Relaxed point defects in Pb4TiO6 (Cc)

Each is one defect in a periodic cell, named by the atoms that it adds and removes. Nearby atoms may have rearranged, and its site needn't be the most stable one. Unless it was free, the lattice is the bulk crystal's, which may come from another functional.

Fe in place of one Ti atom (FeO36Pb24Ti5, atomic moments summing to 3.8 μB), loosely relaxed in r2SCAN:
66
Lattice="-10.3532 0 -0.023 -5.1766 10.024 -0.0115 3.6243 0 -12.0889" pbc="T T T"
Pb -6.701 7.652 -12.057
O -8.085 2.539 -11.338
O -2.911 5.862 -11.232
O -8.048 9.204 -11.176
O -8.133 6.035 -10.772
O -2.83 2.598 -10.72
O -2.998 9.286 -10.717
Pb 0.332 1.753 -10.381
O -4.975 0.98 -10.28
Pb -4.844 5.061 -10.347
Pb -10.037 8.567 -10.334
O 0.143 4.092 -10.145
O -5.126 7.364 -10.004
Ti -8.938 5.111 -9.372
Fe -3.736 1.875 -9.341
Ti -3.806 8.409 -9.303
Pb -6.944 2.047 -8.422
Pb -1.731 5.439 -8.394
Pb -6.923 9.036 -8.428
O -2.478 1.195 -8.272
O -7.811 4.135 -8.346
O -2.662 7.488 -8.251
O -9.875 6.147 -8.156
O -4.669 9.508 -8.085
O -4.768 2.603 -8.025
Pb 0.446 2.25 -6.446
Pb -4.741 5.579 -6.438
Pb -9.948 8.916 -6.444
O -7.707 1.81 -6.287
O -2.54 5.137 -6.275
O -7.719 8.616 -6.32
Pb -3.346 2.317 -6.086
Pb -8.516 5.707 -6.051
Pb -3.339 9.02 -6.011
O -4.699 0.763 -5.206
O -9.855 4.141 -5.216
O -4.718 7.455 -5.196
O 0.345 0.65 -4.751
O -10.012 7.319 -4.772
O -4.892 4.039 -4.726
Pb -6.611 1.607 -4.34
Pb -1.459 4.94 -4.331
Pb -6.655 8.318 -4.345
O -1.673 2.644 -3.983
O -6.953 6.004 -3.992
O -12.041 9.3 -4.01
Ti -0.416 1.549 -3.304
Ti -5.651 4.944 -3.299
Ti -10.768 8.22 -3.309
Pb -3.576 1.166 -2.361
Pb -8.766 4.516 -2.341
Pb -3.545 7.867 -2.29
O -9.573 9.096 -2.289
O -9.614 2.414 -2.214
O -4.481 5.812 -2.21
O -1.352 0.489 -2.118
O -6.559 3.878 -2.088
O -11.693 7.197 -2.069
Pb -11.757 4.475 -0.401
Pb -6.514 7.775 -0.359
Pb -6.58 1.068 -0.317
O -4.335 1.43 -0.231
O -9.525 4.823 -0.201
Pb -10.326 1.038 -0.098
O -4.286 8.103 -0.144
Pb -5.164 4.339 -0.034

Fe in place of one Ti atom (FeO36Pb24Ti5, charge +2, atomic moments summing to 1.8 μB), loosely relaxed in r2SCAN:
66
Lattice="-10.3532 0 -0.023 -5.1766 10.024 -0.0115 3.6243 0 -12.0889" pbc="T T T"
O -2.898 5.869 -11.377
O -8.099 2.516 -11.279
O -8.095 9.207 -11.295
O -8.365 6.126 -10.816
O -3.048 9.294 -10.816
O -3.226 2.516 -10.588
Pb -9.957 8.185 -10.49
Pb 0.304 1.761 -10.357
Pb -4.763 5.053 -10.384
O 0.107 4.041 -10.05
O -5.127 7.335 -9.991
O -5.014 0.689 -9.733
Ti -8.987 5.121 -9.361
Ti -3.797 8.408 -9.36
Fe -3.816 1.719 -9.246
Pb -6.881 8.769 -8.475
Pb -6.971 2.175 -8.437
O -7.753 4.242 -8.362
Pb -1.747 5.439 -8.369
O -2.678 0.984 -8.294
O -2.671 7.513 -8.258
O -4.623 2.808 -8.245
O -4.723 9.491 -8.176
O -9.909 6.144 -8.139
Pb -4.689 5.626 -6.463
Pb 0.439 2.275 -6.356
Pb -9.85 8.971 -6.401
O -7.691 1.84 -6.342
O -7.623 8.533 -6.347
O -2.494 5.148 -6.217
Pb -3.297 9.032 -6.106
Pb -8.49 5.709 -6.022
Pb -3.327 2.416 -5.875
O -4.643 7.479 -5.215
O -4.628 0.791 -5.051
O -9.79 4.129 -5.099
O -4.835 3.941 -4.791
O -9.885 7.398 -4.698
O 0.401 0.718 -4.649
Pb -6.592 8.308 -4.373
Pb -6.66 1.584 -4.344
Pb -1.399 4.981 -4.278
O -6.844 5.968 -4.074
O -12.058 9.283 -4.084
O -1.747 2.623 -4.037
Ti -5.59 4.871 -3.367
Ti -0.432 1.606 -3.257
Ti -10.749 8.293 -3.309
Pb -3.538 7.839 -2.413
Pb -3.576 1.25 -2.272
Pb -8.714 4.575 -2.305
O -4.386 5.726 -2.306
O -9.691 2.536 -2.182
O -9.714 9.249 -2.153
O -6.469 3.857 -2.098
O -11.662 7.21 -2.118
O -1.322 0.56 -1.997
Pb -6.582 7.79 -0.47
Pb -6.594 1.041 -0.402
Pb -11.751 4.437 -0.407
O -4.343 8.036 -0.284
O -4.473 1.642 -0.17
Pb -4.998 4.498 -0.202
O -9.576 4.896 -0.174
Pb -10.302 7.67 -0.066
Pb -10.387 0.976 -0.041

Fe in place of one Ti atom (FeO36Pb24Ti5, charge +4), loosely relaxed in r2SCAN:
66
Lattice="-10.3532 0 -0.023 -5.1766 10.024 -0.0115 3.6243 0 -12.0889" pbc="T T T"
Pb -6.744 0.707 -12.016
Pb -6.801 7.494 -12.022
O -2.758 5.736 -11.381
O -2.934 9.158 -10.883
O -7.761 2.38 -10.815
O -8.503 6.553 -10.668
Pb -4.712 4.943 -10.498
O -3.34 2.473 -10.412
Pb -10.169 8.223 -10.268
Pb 0.388 1.79 -10.205
O 0.262 4.108 -10.173
O -8.432 9.881 -10.249
O -5.087 7.245 -10.12
Ti -3.767 8.276 -9.456
O -5.49 0.817 -9.371
Ti -8.924 5.259 -9.417
Fe -3.927 1.442 -9.163
O -7.473 4.5 -8.574
Pb -1.722 5.198 -8.639
Pb -6.772 2.472 -8.518
Pb -6.911 8.914 -8.426
O -2.726 7.294 -8.289
O -4.554 9.427 -8.262
O -4.584 2.85 -8.133
O -9.978 6.043 -8.144
O -2.912 0.989 -7.845
Pb -4.802 5.563 -6.757
O -7.659 1.873 -6.635
O -2.585 4.501 -6.481
Pb -3.136 8.825 -6.399
Pb -9.878 8.972 -6.36
Pb 0.448 2.265 -6.276
O -7.686 8.449 -6.305
Pb -3.492 2.512 -6.1
Pb -8.509 5.781 -6.011
O -4.587 7.41 -5.519
O -4.581 0.957 -5.18
O -4.96 3.959 -5.014
O -9.777 4.138 -5.003
O -9.907 7.207 -4.754
Pb -6.734 1.577 -4.46
Pb -1.509 4.904 -4.456
Pb -6.415 8.324 -4.462
O 0.606 1.035 -4.387
O -1.9 2.559 -4.316
O -6.836 6.054 -4.115
O -11.719 9.32 -4.06
Ti -5.579 4.891 -3.506
Ti -10.602 8.129 -3.289
Ti -0.568 1.813 -3.237
Pb -8.723 4.81 -2.501
O -4.336 5.687 -2.434
Pb -3.42 7.813 -2.414
O -6.502 3.873 -2.289
Pb -3.645 1.039 -2.227
O -9.348 8.906 -2.24
O -10.228 3.082 -2.111
O -11.601 7.093 -2.11
O -1.341 0.702 -1.97
Pb -6.475 7.623 -0.542
Pb -11.584 4.089 -0.44
Pb -4.912 4.392 -0.382
O -4.241 8.083 -0.29
O -9.694 5.304 -0.234
Pb -6.538 1.026 -0.038
O -4.359 1.563 -0.02

Fe in place of one Ti atom (FeO36Pb24Ti5, charge -3, atomic moments summing to 3.4 μB), loosely relaxed in r2SCAN:
66
Lattice="-10.3532 0 -0.023 -5.1766 10.024 -0.0115 3.6243 0 -12.0889" pbc="T T T"
Pb -1.5 4.229 -12.032
Pb -6.633 7.627 -11.875
O -7.949 2.574 -11.24
O -2.786 5.864 -11.069
O -7.893 9.259 -11.045
O -4.939 0.871 -10.864
O -3.001 2.861 -10.891
O -8.123 6.002 -10.763
O -2.918 9.169 -10.654
Pb -4.757 4.934 -10.367
Pb 0.498 1.7 -10.342
Pb -9.972 8.684 -10.261
O 0.197 4.015 -10.047
O -5.136 7.369 -9.927
Fe -3.888 1.863 -9.494
Ti -8.905 5.102 -9.321
Ti -3.758 8.339 -9.227
Pb -6.656 2.179 -8.373
Pb -1.74 5.333 -8.375
O -7.721 4.186 -8.331
Pb -7.024 9.49 -8.324
O -4.02 0.382 -8.24
O -9.893 6.082 -8.105
O -2.675 7.352 -8.136
O -4.585 3.08 -7.977
O -4.374 9.553 -8.023
Pb 0.625 2.278 -6.577
Pb -4.836 5.415 -6.521
Pb -10.075 9.077 -6.516
Pb -3.132 2.182 -6.435
O -7.885 8.545 -6.363
O -7.52 1.859 -6.282
O -2.624 4.931 -6.282
Pb -3.31 8.921 -6.031
Pb -8.61 5.815 -5.937
O -4.584 0.921 -5.258
O -4.796 7.431 -5.317
O -9.928 4.095 -5.239
O 0.296 0.748 -4.893
O -5.118 4.124 -4.668
O -10.064 7.101 -4.633
Pb -1.528 4.949 -4.35
Pb -6.676 8.382 -4.444
Pb -6.459 1.72 -4.337
O -11.806 9.368 -3.954
O -1.766 2.719 -3.909
O -7.078 6.141 -3.839
Ti -0.461 1.588 -3.411
Ti -5.727 5.088 -3.236
Ti -10.679 8.163 -3.242
O -1.423 0.421 -2.391
Pb -3.602 1.139 -2.394
Pb -8.803 4.451 -2.365
O -4.468 5.967 -2.283
Pb -3.494 7.977 -2.285
O -9.388 9.001 -2.289
O -9.634 2.311 -2.222
O -6.58 3.995 -1.993
O -11.704 7.244 -1.991
Pb -11.716 4.444 -0.38
Pb -6.594 1.067 -0.285
Pb -6.411 7.67 -0.307
Pb -10.395 0.927 -0.15
O -4.237 1.525 -0.164
O -9.487 4.808 -0.241
O -4.211 8.115 -0.168

Fe in place of one Ti atom (FeO36Pb24Ti5, charge -1, atomic moments summing to 4.7 μB), loosely relaxed in r2SCAN:
66
Lattice="-10.3532 0 -0.023 -5.1766 10.024 -0.0115 3.6243 0 -12.0889" pbc="T T T"
Pb -6.687 7.63 -12.081
Pb -1.515 4.283 -12.05
O -8.015 2.537 -11.237
O -2.834 5.865 -11.178
O -7.979 9.206 -11.185
O -2.896 2.738 -10.814
O -8.139 6.016 -10.788
O -3.023 9.334 -10.74
Pb -4.779 5.008 -10.354
O -5.03 0.819 -10.321
Pb 0.401 1.719 -10.346
Pb -9.975 8.553 -10.321
O 0.158 4.061 -10.079
O -5.063 7.342 -10.076
Fe -3.755 1.825 -9.394
Ti -8.928 5.121 -9.355
Ti -3.805 8.418 -9.329
Pb -6.85 2.134 -8.368
Pb -1.734 5.476 -8.375
Pb -6.97 8.832 -8.391
O -7.768 4.2 -8.326
O -2.627 7.541 -8.272
O -2.709 0.829 -8.213
O -9.864 6.146 -8.125
O -4.73 9.47 -8.12
O -4.704 2.823 -8.049
Pb 0.473 2.283 -6.459
Pb -9.983 8.905 -6.487
Pb -4.77 5.547 -6.433
Pb -3.252 2.225 -6.286
O -2.561 5.184 -6.266
O -7.788 8.481 -6.274
O -7.684 1.911 -6.244
Pb -8.542 5.715 -6.012
Pb -3.398 9.046 -6.026
O -4.682 0.814 -5.34
O -9.916 4.133 -5.208
O -4.746 7.478 -5.207
O 0.301 0.686 -4.79
O -10.065 7.289 -4.788
O -4.93 4.098 -4.682
Pb -6.528 1.66 -4.355
Pb -1.512 4.938 -4.31
Pb -6.677 8.327 -4.326
O -12.005 9.34 -4.067
O -1.711 2.662 -3.91
O -7.008 6.039 -3.943
Ti -0.433 1.557 -3.301
Ti -5.674 5.007 -3.261
Ti -10.78 8.225 -3.338
Pb -3.565 1.174 -2.363
Pb -8.775 4.486 -2.345
Pb -3.556 7.958 -2.285
O -9.55 9.087 -2.346
O -9.596 2.385 -2.224
O -4.512 5.938 -2.229
O -1.376 0.473 -2.148
O -6.557 3.918 -2.051
O -11.725 7.234 -2.085
Pb -11.722 4.418 -0.375
Pb -6.549 1.092 -0.317
Pb -6.497 7.735 -0.346
O -4.282 1.428 -0.2
O -9.501 4.796 -0.203
O -4.288 8.149 -0.138
Pb -10.296 0.969 -0.031

Fe in place of one Ti atom (FeO36Pb24Ti5, charge +1, atomic moments summing to 2.8 μB), loosely relaxed in r2SCAN:
66
Lattice="-10.3532 0 -0.023 -5.1766 10.024 -0.0115 3.6243 0 -12.0889" pbc="T T T"
Pb -6.67 7.662 -12.107
O -8.085 2.534 -11.352
O -2.905 5.881 -11.312
O -8.052 9.2 -11.237
O -8.226 6.093 -10.787
O -3.03 9.309 -10.752
O -3.092 2.551 -10.692
Pb 0.368 1.758 -10.383
Pb -4.803 5.061 -10.377
Pb -9.974 8.372 -10.402
O 0.136 4.079 -10.139
O -4.976 0.817 -10.025
O -5.128 7.365 -9.994
Ti -8.964 5.121 -9.376
Fe -3.797 1.803 -9.289
Ti -3.809 8.424 -9.321
Pb -6.948 2.109 -8.423
O -7.804 4.179 -8.351
Pb -1.748 5.451 -8.385
Pb -6.908 8.849 -8.446
O -2.762 0.969 -8.224
O -9.898 6.147 -8.152
O -2.674 7.507 -8.248
O -4.701 2.718 -8.073
O -4.718 9.505 -8.119
Pb -4.714 5.612 -6.451
Pb 0.445 2.261 -6.417
Pb -9.893 8.957 -6.439
O -7.695 1.83 -6.308
O -2.513 5.168 -6.25
O -7.67 8.537 -6.322
Pb -8.51 5.71 -6.056
Pb -3.341 2.383 -5.967
Pb -3.318 9.031 -6.044
O -9.825 4.131 -5.167
O -4.668 7.465 -5.179
O -4.663 0.784 -5.119
O -4.839 3.992 -4.76
O -9.963 7.354 -4.751
O 0.386 0.689 -4.704
Pb -6.647 1.592 -4.324
Pb -1.425 4.961 -4.309
Pb -6.62 8.3 -4.35
O -1.703 2.632 -4
O -6.882 5.983 -4.037
O -12.054 9.293 -4.036
Ti -0.414 1.58 -3.284
Ti -5.612 4.9 -3.334
Ti -10.755 8.249 -3.315
Pb -3.56 1.194 -2.318
Pb -8.744 4.559 -2.332
Pb -3.538 7.837 -2.348
O -9.642 2.481 -2.201
O -4.443 5.747 -2.219
O -9.613 9.151 -2.24
O -6.528 3.857 -2.115
O -11.667 7.198 -2.092
O -1.308 0.529 -2.04
Pb -6.573 1.049 -0.361
Pb -11.764 4.484 -0.409
Pb -6.546 7.814 -0.4
O -4.391 1.517 -0.198
O -9.554 4.858 -0.199
O -4.31 8.124 -0.211
Pb -10.317 1.048 -0.098
Pb -5.107 4.414 -0.128

Fe in place of one Ti atom (FeO36Pb24Ti5, charge +3, atomic moments summing to 2.7 μB), loosely relaxed in r2SCAN:
66
Lattice="-10.3532 0 -0.023 -5.1766 10.024 -0.0115 3.6243 0 -12.0889" pbc="T T T"
Pb -6.764 0.911 -12.066
Pb -6.852 7.465 -12.04
O -2.915 5.83 -11.42
O -8.053 2.514 -11.253
O -8.077 9.126 -11.254
O -8.442 6.153 -10.889
O -3.033 9.277 -10.808
O -3.223 2.445 -10.625
Pb -4.765 5.042 -10.45
Pb -10.059 8.142 -10.469
Pb 0.303 1.769 -10.354
O -5.175 7.314 -10.161
O 0.104 4.028 -10.063
O -5.018 0.649 -9.718
Ti -8.985 5.122 -9.405
Ti -3.86 8.379 -9.41
Fe -3.809 1.685 -9.269
Pb -6.95 2.214 -8.426
O -7.734 4.292 -8.387
Pb -1.745 5.386 -8.424
Pb -6.948 8.753 -8.42
O -2.664 0.959 -8.312
O -4.588 2.797 -8.272
O -2.78 7.446 -8.303
O -9.934 6.155 -8.221
O -4.774 9.437 -8.206
Pb -4.65 5.625 -6.518
O -7.629 1.885 -6.322
O -2.454 5.11 -6.26
O -7.616 8.583 -6.286
Pb -9.861 8.978 -6.257
Pb 0.507 2.333 -6.25
Pb -3.283 9.011 -6.176
Pb -8.468 5.751 -6.027
Pb -3.308 2.397 -5.89
O -4.614 7.485 -5.262
O -4.592 0.797 -4.96
O -9.701 4.181 -4.956
O -4.805 3.93 -4.846
O 0.529 0.848 -4.519
O -9.743 7.43 -4.529
Pb -6.544 8.305 -4.357
Pb -6.674 1.543 -4.307
Pb -1.425 4.995 -4.287
O -6.826 5.961 -4.154
O -12.001 9.196 -4.106
O -1.746 2.65 -4.037
Ti -5.562 4.859 -3.436
Ti -0.419 1.7 -3.186
Ti -10.734 8.272 -3.206
Pb -8.685 4.683 -2.437
O -4.36 5.714 -2.377
Pb -3.543 7.824 -2.397
Pb -3.553 1.232 -2.28
O -6.457 3.852 -2.18
O -1.288 0.584 -1.976
O -9.849 2.76 -2.043
O -11.659 7.157 -2.022
O -9.855 9.309 -1.971
Pb -6.493 0.946 -0.461
Pb -11.77 4.3 -0.529
Pb -6.645 7.768 -0.484
Pb -4.981 4.491 -0.262
O -4.409 7.971 -0.293
O -4.452 1.748 -0.184
O -9.683 5.267 -0.237

Fe in place of one Ti atom (FeO36Pb24Ti5, charge -4), loosely relaxed in r2SCAN:
66
Lattice="-10.3532 0 -0.023 -5.1766 10.024 -0.0115 3.6243 0 -12.0889" pbc="T T T"
Pb -3.072 1.225 -11.788
Pb -6.877 7.73 -11.641
O -7.923 2.704 -11.406
O -8.136 5.994 -10.866
O -2.78 5.993 -10.773
O -3.147 9.199 -10.745
O -5.203 0.84 -10.64
Pb -4.679 4.744 -10.545
Pb 0.522 1.901 -10.384
Pb -10.441 8.613 -10.067
O -8.189 8.977 -10.064
O -5.274 7.3 -9.929
O 0.307 4.055 -9.706
Ti -8.64 5.122 -9.282
Ti -3.97 8.404 -9.305
Fe -3.759 0.787 -9.233
Pb -6.756 1.983 -8.569
Pb -1.472 5.791 -8.575
O -7.317 4.193 -8.495
O -4.59 2.22 -8.234
O -9.35 6.294 -8.074
O -2.782 7.69 -8.106
O -4.834 9.517 -8.124
Pb -7.053 8.326 -8.047
O -2.947 0.228 -7.617
Pb -4.68 5.574 -6.946
O -2.452 5.122 -6.604
Pb -3.108 2.296 -6.533
Pb 0.584 2.344 -6.485
Pb -9.983 9.242 -6.426
O -7.573 1.809 -6.308
Pb -3.581 8.973 -6.133
O -8.159 8.088 -5.777
Pb -8.6 5.799 -5.626
O -4.967 7.348 -5.572
O -4.462 1.071 -5.162
O -4.948 4.299 -5.156
O 0.053 0.839 -4.886
O -10.248 3.609 -4.714
O -10.316 6.69 -4.498
Pb -6.506 1.678 -4.375
Pb -1.792 4.995 -4.42
O -11.595 9.312 -4.162
Pb -6.701 8.384 -4.087
O -7.027 6.089 -3.765
O -2.261 2.755 -3.733
Ti -5.387 5.235 -3.637
Ti -0.596 1.97 -3.512
Ti -10.603 8.063 -3.291
O -4.181 6.245 -2.731
O -9.052 8.778 -2.744
Pb -3.634 1.178 -2.572
O -1.442 0.625 -2.476
O -5.713 3.886 -2.475
Pb -13.765 8.263 -2.223
O -9.915 2.543 -2.061
Pb -8.313 4.203 -2.025
O -11.682 7.465 -1.898
Pb -11.623 4.561 -0.603
Pb -10.43 0.991 -0.29
Pb -4.997 4.322 -0.34
O -9.507 5.288 -0.35
Pb -6.439 7.58 -0.237
O -4.343 2.185 -0.086
O -7.185 3.502 -0.093
O -4.239 8.033 -0.131
